Relaxed structures from a DFT study of interstitial Li at the intrinsic stacking fault on (111) in BN (F-43m)

They can include metastable forms and reference structures, such as a clean host or a free molecule. Learned potentials proposed many of the starting structures, and made any amorphous part.

A guest at one site (B132LiN132, charge +1), relaxed in r2SCAN:
265
Lattice="7.6573 -4.4209 0 0 8.8419 0 0 0 22.9619" pbc="T T T"
N 3.828 -2.21 1.539
N 6.381 -2.21 1.539
N 0 0.001 1.539
N 2.553 0.001 1.539
N 5.105 0.001 1.539
N 1.276 2.211 1.539
N 3.829 2.211 1.539
N 6.381 2.211 1.539
N 0 4.421 1.539
N 2.553 4.422 1.539
N 5.105 4.422 1.539
N 1.276 6.632 1.539
B 5.104 -2.946 2.053
B 1.277 -0.736 2.053
B 3.829 -0.736 2.053
B 6.381 -0.736 2.053
B 0 1.475 2.053
B 2.553 1.475 2.053
B 5.105 1.474 2.053
B 1.276 3.685 2.053
B 3.829 3.685 2.053
B 6.381 3.685 2.053
B 0 5.894 2.053
B 2.552 5.895 2.053
N 5.104 -2.946 3.622
N 1.277 -0.736 3.622
N 3.829 -0.736 3.623
N 6.381 -0.736 3.623
N 0 1.475 3.622
N 2.554 1.475 3.622
N 5.105 1.474 3.623
N 1.277 3.685 3.623
N 3.829 3.685 3.623
N 6.381 3.684 3.622
N 0 5.894 3.622
N 2.552 5.895 3.623
B 6.379 -3.682 4.131
B 2.553 -1.474 4.135
B 5.104 -1.472 4.135
B 1.278 0.739 4.131
B 3.83 0.738 4.135
B 6.381 0.736 4.135
B 0 2.949 4.135
B 2.554 2.949 4.135
B 5.104 2.947 4.135
B 1.276 5.157 4.135
B 3.828 5.159 4.135
B 0 7.366 4.131
N 6.378 -3.682 5.703
N 2.554 -1.474 5.708
N 5.104 -1.472 5.708
N 1.279 0.739 5.703
N 3.83 0.738 5.708
N 6.381 0.736 5.708
N 0 2.95 5.708
N 2.554 2.949 5.708
N 5.103 2.947 5.708
N 1.277 5.157 5.708
N 3.827 5.159 5.708
N 0 7.365 5.703
B 3.83 -2.211 6.224
B 6.378 -2.204 6.214
B 0 0.001 6.192
B 2.559 0.001 6.214
B 5.105 0.001 6.224
B 1.28 2.217 6.214
B 3.827 2.21 6.224
B 6.378 2.205 6.214
B 0 4.423 6.224
B 2.553 4.422 6.224
B 5.098 4.422 6.214
B 1.279 6.626 6.214
N 0 0.001 7.746
N 3.834 -2.213 7.801
N 6.377 -2.198 7.791
N 2.565 -0.002 7.791
N 5.105 0.001 7.799
N 1.28 2.223 7.791
N 3.824 2.208 7.801
N 6.373 2.202 7.791
N 0 4.427 7.801
N 2.553 4.422 7.799
N 5.092 4.419 7.791
N 1.285 6.623 7.791
B 5.104 -2.946 8.319
B 1.341 -0.773 8.266
B 3.841 -0.74 8.32
B 6.379 -0.723 8.32
B 0 1.549 8.266
B 2.554 1.475 8.319
B 5.095 1.466 8.32
B 6.317 3.648 8.266
B 1.279 3.698 8.32
B 3.816 3.68 8.32
B 0 5.894 8.319
B 2.562 5.886 8.32
Li 0 0.001 9.365
N 5.095 -2.941 9.892
N 1.32 -0.761 9.905
N 3.835 -0.737 9.889
N 6.379 -0.731 9.889
N 0 1.525 9.905
N 2.563 1.48 9.892
N 5.101 1.47 9.889
N 1.279 3.69 9.889
N 3.823 3.684 9.889
N 6.337 3.659 9.905
N 0 5.884 9.892
N 2.556 5.89 9.889
B 2.579 -1.489 10.429
B 5.104 -1.464 10.423
B 3.837 0.734 10.423
B 6.374 0.732 10.423
B 5.078 2.932 10.429
B 0 2.979 10.429
B 2.554 2.957 10.423
B 1.283 5.153 10.423
B 3.82 5.155 10.423
B 6.318 -3.647 10.471
B 1.34 0.774 10.471
B 0 7.296 10.471
N 6.373 -3.679 12.001
N 2.558 -1.476 11.994
N 5.105 -1.472 11.992
N 1.284 0.742 12.001
N 3.83 0.737 11.992
N 6.38 0.736 11.992
N 2.553 2.949 11.992
N 5.1 2.945 11.994
N 0 2.954 11.994
N 1.277 5.157 11.992
N 3.827 5.158 11.992
N 0 7.36 12.001
B 5.095 -2.941 12.537
B 1.284 -0.741 12.532
B 3.831 -0.735 12.53
B 6.379 -0.735 12.53
B 0 1.483 12.532
B 2.562 1.48 12.537
B 5.105 1.472 12.53
B 1.278 3.686 12.53
B 3.826 3.686 12.53
B 6.374 3.68 12.532
B 0 5.884 12.537
B 2.553 5.893 12.53
N 5.103 -2.945 14.095
N 1.277 -0.737 14.091
N 3.829 -0.736 14.093
N 6.381 -0.736 14.093
N 0 1.475 14.091
N 2.555 1.476 14.095
N 5.105 1.474 14.093
N 1.277 3.685 14.093
N 3.828 3.685 14.093
N 6.38 3.684 14.091
N 0 5.892 14.095
N 2.552 5.895 14.093
B 6.38 -3.683 14.622
B 2.554 -1.474 14.623
B 5.104 -1.472 14.624
B 1.277 0.738 14.622
B 3.83 0.737 14.624
B 6.38 0.736 14.624
B 0 2.95 14.623
B 2.553 2.949 14.624
B 5.104 2.947 14.623
B 1.277 5.157 14.624
B 3.827 5.158 14.624
B 0 7.368 14.622
N 6.381 -3.684 16.174
N 2.552 -1.473 16.175
N 5.105 -1.473 16.176
N 1.276 0.737 16.174
N 3.829 0.737 16.176
N 6.381 0.737 16.176
N 0 2.948 16.175
N 2.553 2.948 16.176
N 5.105 2.948 16.175
N 1.276 5.158 16.176
N 3.828 5.158 16.176
N 0 7.369 16.174
B 3.829 -2.21 16.7
B 6.381 -2.21 16.699
B 0 0.001 16.698
B 2.553 0.001 16.699
B 5.105 0.001 16.7
B 1.276 2.211 16.699
B 3.829 2.211 16.7
B 6.381 2.211 16.699
B 0 4.422 16.7
B 2.552 4.422 16.7
B 5.105 4.421 16.699
B 1.276 6.632 16.699
N 3.829 -2.21 18.256
N 6.381 -2.21 18.255
N 0 0.001 18.255
N 2.552 0.001 18.255
N 5.105 0.001 18.256
N 1.276 2.211 18.255
N 3.829 2.211 18.256
N 6.381 2.211 18.255
N 0 4.421 18.256
N 2.553 4.422 18.256
N 5.105 4.422 18.255
N 1.276 6.632 18.255
B 5.105 -2.947 18.777
B 1.276 -0.736 18.777
B 3.829 -0.736 18.777
B 6.381 -0.736 18.777
B 0 1.474 18.777
B 2.552 1.474 18.777
B 5.105 1.474 18.777
B 1.276 3.685 18.777
B 3.829 3.685 18.777
B 6.381 3.685 18.777
B 0 5.895 18.777
B 2.552 5.895 18.777
N 5.105 -2.947 20.337
N 1.276 -0.736 20.336
N 3.829 -0.736 20.337
N 6.381 -0.736 20.337
N 0 1.474 20.336
N 2.553 1.474 20.337
N 5.105 1.474 20.337
N 1.276 3.685 20.337
N 3.829 3.685 20.337
N 6.381 3.685 20.336
N 0 5.895 20.337
N 2.552 5.895 20.337
B 6.381 -3.684 20.856
B 2.552 -1.473 20.856
B 5.105 -1.473 20.856
B 1.276 0.737 20.856
B 3.829 0.737 20.856
B 6.381 0.737 20.856
B 0 2.948 20.856
B 2.553 2.948 20.856
B 5.105 2.948 20.856
B 1.276 5.158 20.856
B 3.829 5.158 20.856
B 0 7.369 20.856
N 6.381 -3.683 22.418
N 2.552 -1.473 22.418
N 5.105 -1.473 22.418
N 1.276 0.737 22.418
N 3.829 0.738 22.418
N 6.381 0.737 22.418
N 0 2.948 22.418
N 2.553 2.948 22.418
N 5.105 2.948 22.418
N 1.276 5.158 22.418
N 3.829 5.158 22.418
N 0 7.369 22.418
B 3.829 -2.21 22.935
B 6.381 -2.21 22.935
B 0 0.001 22.935
B 2.553 0.001 22.935
B 5.105 0.001 22.935
B 1.276 2.211 22.935
B 3.829 2.211 22.935
B 6.381 2.211 22.935
B 0 4.421 22.935
B 2.553 4.422 22.935
B 5.105 4.422 22.935
B 1.276 6.632 22.935

A guest at one site (B132LiN132, charge +1), relaxed in r2SCAN:
265
Lattice="7.6573 -4.4209 0 0 8.8419 0 0 0 22.9619" pbc="T T T"
N 3.829 -2.207 1.541
N 6.382 -2.207 1.541
N 0.001 0.003 1.541
N 2.553 0.003 1.541
N 5.105 0.003 1.541
N 1.277 2.214 1.541
N 3.829 2.214 1.541
N 6.382 2.214 1.541
N 0.001 4.424 1.541
N 2.553 4.424 1.541
N 5.105 4.424 1.541
N 1.277 6.635 1.541
B 5.105 -2.944 2.058
B 1.277 -0.734 2.057
B 3.829 -0.734 2.057
B 6.382 -0.734 2.058
B 0 1.477 2.058
B 2.553 1.477 2.057
B 5.105 1.477 2.058
B 1.277 3.687 2.058
B 3.829 3.687 2.058
B 6.382 3.687 2.058
B 0.001 5.898 2.058
B 2.553 5.898 2.058
N 5.105 -2.944 3.625
N 1.277 -0.734 3.625
N 3.829 -0.734 3.625
N 6.382 -0.734 3.625
N 0 1.477 3.625
N 2.553 1.477 3.625
N 5.105 1.477 3.625
N 1.277 3.687 3.625
N 3.829 3.687 3.625
N 6.382 3.687 3.625
N 0.001 5.898 3.625
N 2.553 5.898 3.625
B 6.381 -3.681 4.139
B 2.553 -1.471 4.138
B 5.105 -1.47 4.138
B 1.277 0.74 4.138
B 3.829 0.74 4.138
B 6.382 0.74 4.139
B 0 2.951 4.139
B 2.553 2.95 4.138
B 5.106 2.951 4.139
B 1.277 5.161 4.139
B 3.829 5.161 4.139
B 0.001 7.372 4.138
N 6.381 -3.681 5.71
N 2.553 -1.471 5.71
N 5.105 -1.47 5.709
N 1.277 0.74 5.71
N 3.829 0.74 5.71
N 6.382 0.74 5.71
N 2.553 2.95 5.709
N 0 2.951 5.71
N 5.106 2.951 5.71
N 1.277 5.16 5.71
N 3.829 5.16 5.71
N 0.001 7.372 5.709
B 3.829 -2.208 6.22
B 6.38 -2.206 6.221
B 0 0.003 6.22
B 2.553 0.003 6.219
B 5.106 0.003 6.22
B 1.276 2.214 6.22
B 3.83 2.214 6.22
B 6.384 2.215 6.221
B 0.001 4.424 6.223
B 2.553 4.422 6.221
B 5.105 4.424 6.223
B 1.277 6.634 6.22
N 3.828 -2.209 7.795
N 6.378 -2.205 7.793
N 0 0.004 7.795
N 2.553 0.003 7.797
N 5.106 0.004 7.795
N 1.275 2.214 7.795
N 3.831 2.214 7.795
N 6.386 2.216 7.793
N 0.001 4.424 7.798
N 2.553 4.42 7.793
N 5.105 4.424 7.798
N 1.278 6.633 7.795
B 5.104 -2.945 8.31
B 7.648 -2.939 8.295
B 1.275 -0.735 8.3
B 3.831 -0.735 8.3
B 6.382 -0.732 8.31
B 2.553 1.479 8.3
B 5.115 1.482 8.295
B 1.275 3.687 8.31
B 3.831 3.687 8.31
B 6.381 3.689 8.31
B 0.002 5.897 8.31
B 2.553 5.887 8.295
N 5.101 -2.945 9.885
N 7.631 -2.929 9.869
N 3.835 -0.737 9.882
N 6.38 -0.73 9.885
N 2.553 1.483 9.882
N 5.132 1.492 9.869
N 1.274 3.684 9.885
N 3.832 3.684 9.885
N 6.383 3.691 9.885
N 0.005 5.897 9.885
N 2.553 5.867 9.869
N 1.271 8.105 9.882
B 5.114 -1.475 10.413
B 7.65 -1.458 10.411
B 6.396 0.74 10.411
B 1.193 0.789 10.358
B 3.913 0.789 10.358
B 7.649 2.945 10.413
B 2.553 2.96 10.413
B 5.113 2.963 10.411
B 1.269 5.148 10.411
B 3.837 5.148 10.411
B 6.367 5.161 10.411
B 2.553 7.274 10.358
Li 2.553 0.003 11.193
N 6.377 -3.68 11.988
N 5.112 -1.475 11.991
N 7.655 -1.467 11.988
N 6.386 0.741 11.988
N 1.246 0.758 11.997
N 3.86 0.758 11.997
N 7.651 2.946 11.991
N 2.553 2.959 11.991
N 5.108 2.953 11.988
N 1.276 5.157 11.988
N 3.83 5.157 11.988
N 2.553 7.335 11.997
B 7.637 -2.932 12.531
B 6.387 -0.731 12.526
B 5.126 1.489 12.531
B 1.272 3.691 12.526
B 3.834 3.691 12.526
B 6.376 3.69 12.526
B 0 5.892 12.526
B 2.553 5.874 12.531
B 5.106 5.892 12.526
B 3.871 -0.758 12.555
B 2.553 1.525 12.555
B 1.235 8.084 12.555
N 5.105 -2.945 14.092
N 7.654 -2.942 14.093
N 3.833 -0.736 14.095
N 6.382 -0.733 14.092
N 2.553 1.482 14.095
N 5.109 1.479 14.093
N 1.276 3.688 14.092
N 3.83 3.688 14.092
N 6.381 3.688 14.092
N 0.001 5.897 14.092
N 2.553 5.893 14.093
N 1.273 8.106 14.095
B 6.38 -3.682 14.625
B 5.112 -1.474 14.628
B 1.272 0.743 14.625
B 3.834 0.743 14.625
B 6.384 0.739 14.625
B 7.651 2.947 14.628
B 0 2.952 14.625
B 2.553 2.958 14.628
B 5.106 2.952 14.625
B 1.275 5.159 14.625
B 3.831 5.159 14.625
B 2.553 7.365 14.625
N 6.381 -3.681 16.176
N 2.553 -1.471 16.173
N 5.107 -1.471 16.176
N 1.276 0.74 16.173
N 3.83 0.74 16.173
N 6.382 0.74 16.176
N 0.001 2.951 16.176
N 2.553 2.952 16.176
N 5.105 2.951 16.176
N 1.276 5.161 16.176
N 3.829 5.161 16.176
N -0.001 7.371 16.176
B 3.83 -2.208 16.702
B 6.382 -2.208 16.703
B -0.001 0.003 16.702
B 2.553 0.003 16.7
B 5.107 0.003 16.702
B 1.276 2.215 16.702
B 3.83 2.215 16.702
B 6.381 2.213 16.703
B 0.001 4.424 16.703
B 2.553 4.425 16.703
B 5.105 4.424 16.703
B 1.276 6.634 16.702
N 3.829 -2.207 18.256
N 6.382 -2.207 18.257
N 0.001 0.003 18.256
N 2.553 0.003 18.255
N 5.105 0.003 18.256
N 1.277 2.213 18.256
N 3.829 2.213 18.256
N 6.381 2.213 18.257
N 0.001 4.424 18.257
N 2.553 4.424 18.257
N 5.105 4.424 18.257
N 1.277 6.635 18.256
B 5.105 -2.944 18.781
B 1.277 -0.734 18.78
B 3.829 -0.734 18.78
B 6.382 -0.734 18.781
B 0.001 1.477 18.781
B 2.553 1.477 18.78
B 5.105 1.477 18.781
B 1.277 3.687 18.781
B 3.829 3.687 18.781
B 6.381 3.687 18.781
B 0 5.898 18.781
B 2.553 5.898 18.781
N 5.105 -2.944 20.338
N 1.277 -0.734 20.337
N 3.829 -0.734 20.337
N 6.382 -0.734 20.338
N 0.001 1.477 20.338
N 2.553 1.477 20.337
N 5.105 1.477 20.338
N 1.277 3.687 20.338
N 3.829 3.687 20.338
N 6.382 3.687 20.338
N 0.001 5.898 20.338
N 2.553 5.898 20.338
B 6.382 -3.681 20.86
B 2.553 -1.47 20.859
B 5.105 -1.47 20.859
B 1.277 0.74 20.859
B 3.829 0.74 20.859
B 6.382 0.74 20.86
B 0 2.95 20.86
B 2.553 2.95 20.859
B 5.105 2.95 20.86
B 1.277 5.161 20.86
B 3.829 5.161 20.86
B 0.001 7.371 20.859
N 6.382 -3.681 22.42
N 2.553 -1.47 22.42
N 5.105 -1.47 22.42
N 1.277 0.74 22.42
N 3.829 0.74 22.42
N 6.382 0.74 22.42
N 0 2.95 22.42
N 2.553 2.95 22.42
N 5.105 2.95 22.42
N 1.277 5.161 22.42
N 3.829 5.161 22.42
N 0.001 7.371 22.42
B 3.829 -2.207 22.939
B 6.382 -2.207 22.939
B 0.001 0.003 22.939
B 2.553 0.003 22.939
B 5.105 0.003 22.939
B 1.277 2.214 22.939
B 3.829 2.214 22.939
B 6.382 2.214 22.939
B 0.001 4.424 22.939
B 2.553 4.424 22.939
B 5.105 4.424 22.939
B 1.277 6.635 22.939

A guest at one site (B132LiN132, charge +1), relaxed in r2SCAN:
265
Lattice="7.6573 -4.4209 0 0 8.8419 0 0 0 22.9619" pbc="T T T"
N 6.381 -2.214 1.542
N 2.553 -0.003 1.542
N 5.105 -0.003 1.542
N 1.277 2.207 1.542
N 3.829 2.207 1.542
N 6.381 2.207 1.542
N 0 4.418 1.542
N 2.553 4.418 1.542
N 5.105 4.418 1.542
N 1.277 6.628 1.542
N 3.829 6.628 1.542
N 0 8.839 1.542
B 3.829 -0.74 2.061
B 6.381 -0.74 2.061
B 0 1.47 2.061
B 2.553 1.47 2.061
B 5.105 1.47 2.061
B 1.277 3.681 2.061
B 3.829 3.681 2.061
B 6.381 3.681 2.061
B 0 5.891 2.061
B 2.553 5.891 2.061
B 5.105 5.891 2.061
B 1.277 8.102 2.061
N 3.829 -0.74 3.625
N 6.382 -0.74 3.625
N 0 1.47 3.625
N 2.553 1.47 3.625
N 5.105 1.47 3.625
N 1.277 3.681 3.625
N 3.829 3.681 3.625
N 6.381 3.681 3.625
N 0 5.891 3.625
N 2.553 5.891 3.625
N 5.105 5.891 3.625
N 1.277 8.102 3.625
B 5.105 -1.477 4.141
B 1.277 0.734 4.142
B 3.829 0.734 4.142
B 6.381 0.734 4.141
B 0 2.944 4.142
B 2.553 2.944 4.142
B 5.105 2.944 4.141
B 1.277 5.155 4.142
B 3.829 5.154 4.141
B 6.381 5.155 4.142
B 0 7.365 4.141
B 2.553 7.365 4.141
N 5.105 -1.477 5.709
N 1.277 0.734 5.709
N 3.829 0.734 5.709
N 6.382 0.733 5.709
N 0 2.944 5.709
N 2.553 2.944 5.709
N 5.105 2.944 5.709
N 1.277 5.155 5.709
N 3.829 5.154 5.709
N 6.381 5.154 5.709
N 0 7.365 5.708
N 2.553 7.365 5.709
B 6.381 -2.214 6.223
B 2.553 -0.003 6.223
B 5.106 -0.003 6.223
B 1.277 2.207 6.223
B 3.829 2.207 6.223
B 6.381 2.207 6.222
B 0 4.418 6.223
B 2.553 4.418 6.223
B 5.105 4.418 6.223
B 1.277 6.629 6.223
B 3.829 6.628 6.222
B 0 8.839 6.223
N 6.381 -2.214 7.794
N 2.553 -0.003 7.794
N 5.106 -0.004 7.793
N 1.277 2.207 7.795
N 3.829 2.207 7.794
N 6.381 2.207 7.792
N 0 4.418 7.794
N 2.553 4.418 7.794
N 5.105 4.417 7.793
N 1.277 6.629 7.793
N 3.829 6.628 7.792
N 0 8.838 7.794
B 3.83 -0.742 8.304
B 6.381 -0.74 8.306
B 0 1.47 8.304
B 2.554 1.47 8.304
B 5.107 1.47 8.304
B 1.277 3.682 8.304
B 3.829 3.681 8.306
B 6.381 3.679 8.304
B 0 5.893 8.304
B 2.554 5.893 8.304
B 5.104 5.891 8.304
B 1.277 8.102 8.306
N 7.656 -2.952 9.88
N 3.831 -0.742 9.877
N 6.382 -0.741 9.881
N 2.555 1.469 9.88
N 5.108 1.469 9.877
N 1.277 3.683 9.88
N 3.828 3.68 9.881
N 6.379 3.679 9.877
N 0 5.894 9.877
N 2.553 5.894 9.877
N 5.102 5.89 9.877
N 1.277 8.103 9.881
B 2.554 -1.475 10.398
B 5.106 -1.479 10.398
B 7.655 -1.476 10.388
B 1.277 0.731 10.388
B 3.84 0.727 10.383
B 6.384 0.734 10.398
B 2.555 2.945 10.388
B 5.104 2.942 10.398
B 7.656 2.946 10.398
B 6.371 5.148 10.383
B 1.277 5.167 10.383
B 3.827 5.155 10.398
N 2.556 -1.473 11.985
N 5.107 -1.482 11.985
N 7.652 -1.474 11.983
N 1.277 0.727 11.983
N 3.857 0.718 11.97
N 6.386 0.735 11.985
N 2.559 2.947 11.983
N 5.104 2.939 11.985
N 7.654 2.948 11.985
N 6.354 5.138 11.97
N 1.277 5.186 11.97
N 3.824 5.156 11.985
B 7.572 -3 12.462
B 3.837 -0.753 12.514
B 6.373 -0.735 12.515
B 2.638 1.421 12.462
B 5.121 1.47 12.514
B 7.65 1.484 12.514
B 3.837 3.686 12.516
B 6.373 3.668 12.514
B 1.277 3.78 12.462
B 2.56 5.905 12.514
B 5.09 5.891 12.514
B 1.277 8.092 12.515
Li 1.277 2.207 13.292
N 7.627 -2.969 14.099
N 3.832 -0.743 14.09
N 6.374 -0.736 14.094
N 2.584 1.452 14.099
N 5.109 1.469 14.09
N 7.657 1.475 14.09
N 1.277 3.716 14.099
N 3.836 3.685 14.094
N 6.378 3.678 14.09
N 2.554 5.895 14.09
N 5.101 5.89 14.09
N 1.277 8.093 14.094
B 5.1 -1.48 14.623
B 3.85 0.722 14.629
B 6.381 0.739 14.623
B 5.11 2.941 14.623
B 7.653 2.941 14.623
B 6.361 5.142 14.629
B 1.277 5.178 14.629
B 3.829 5.16 14.623
B 2.558 7.362 14.623
B 7.616 -1.453 14.652
B 1.277 0.685 14.652
B 2.594 2.968 14.652
N 5.105 -1.478 16.178
N 7.654 -1.475 16.181
N 1.277 0.729 16.181
N 3.833 0.731 16.18
N 6.382 0.735 16.178
N 2.556 2.946 16.181
N 5.106 2.943 16.178
N 7.656 2.944 16.178
N 1.277 5.159 16.18
N 3.828 5.156 16.178
N 6.377 5.152 16.18
N 2.554 7.365 16.178
B 6.375 -2.216 16.71
B 2.558 -0.008 16.71
B 5.108 -0.005 16.708
B 7.656 0.004 16.71
B 1.277 2.207 16.705
B 3.836 2.205 16.71
B 6.381 2.207 16.707
B 2.554 4.425 16.71
B 5.102 4.416 16.708
B 7.652 4.413 16.71
B 1.277 6.631 16.708
B 3.829 6.628 16.707
N 6.381 -2.214 18.26
N 2.554 -0.004 18.26
N 5.106 -0.004 18.26
N 1.277 2.207 18.256
N 3.83 2.207 18.26
N 6.381 2.207 18.26
N 0 4.419 18.26
N 2.553 4.419 18.26
N 5.104 4.417 18.26
N 1.277 6.629 18.26
N 3.829 6.628 18.26
N -0.001 8.838 18.26
B 3.83 -0.741 18.786
B 6.381 -0.74 18.786
B 0 1.47 18.785
B 2.554 1.47 18.785
B 5.106 1.47 18.786
B 1.277 3.682 18.785
B 3.829 3.681 18.786
B 6.38 3.68 18.786
B 0 5.893 18.786
B 2.553 5.893 18.786
B 5.104 5.891 18.786
B 1.277 8.102 18.786
N 3.829 -0.74 20.341
N 6.382 -0.74 20.34
N 0.001 1.47 20.339
N 2.553 1.47 20.339
N 5.105 1.47 20.341
N 1.277 3.681 20.339
N 3.829 3.681 20.34
N 6.381 3.681 20.341
N 0 5.892 20.341
N 2.553 5.892 20.341
N 5.105 5.891 20.341
N 1.277 8.102 20.34
B 5.105 -1.477 20.865
B 1.277 0.734 20.864
B 3.829 0.734 20.864
B 6.382 0.734 20.865
B 0 2.944 20.864
B 2.553 2.944 20.864
B 5.105 2.944 20.865
B 1.277 5.155 20.864
B 3.829 5.155 20.865
B 6.381 5.154 20.864
B 0 7.365 20.865
B 2.553 7.365 20.865
N 5.105 -1.477 22.422
N 1.277 0.734 22.421
N 3.829 0.734 22.422
N 6.381 0.734 22.422
N 0 2.944 22.421
N 2.553 2.944 22.421
N 5.105 2.944 22.422
N 1.277 5.154 22.422
N 3.829 5.154 22.422
N 6.382 5.155 22.422
N 0 7.365 22.422
N 2.553 7.365 22.422
B 6.381 -2.214 22.943
B 2.553 -0.003 22.943
B 5.105 -0.003 22.943
B 1.277 2.207 22.943
B 3.829 2.207 22.943
B 6.381 2.207 22.943
B 0 4.418 22.943
B 2.553 4.418 22.943
B 5.105 4.418 22.943
B 1.277 6.628 22.943
B 3.829 6.628 22.943
B 0 8.839 22.943
